Relaxed surfaces of N7Ti6In2 (P-3m1)

Miller indices refer to the conventional cell with roughly a = 3.0 Å, c = 21.8 Å. A slab's termination, or an adsorbate's site, needn't be the most stable one. Unless it was free, the lattice is the bulk crystal's, which may come from another functional.

A (0001) slab (2 In, 7 N and 6 Ti atoms), relaxed in r2SCAN:
15
Lattice="3.0227 0 0 -1.5114 2.6178 0 0 0 33.3535" pbc="T T F"
In 0 0 7.364
N 0 0 9.569
Ti 0 1.745 10.532
N 1.511 0.873 11.833
Ti 0 0 13.065
N 0 1.745 14.256
Ti 1.511 0.873 15.443
N 0 0 16.677
Ti 0 1.745 17.911
N 1.511 0.873 19.098
Ti 0 0 20.288
N 0 1.745 21.521
Ti 1.511 0.873 22.821
N 0 0 23.784
In 0 0 25.99
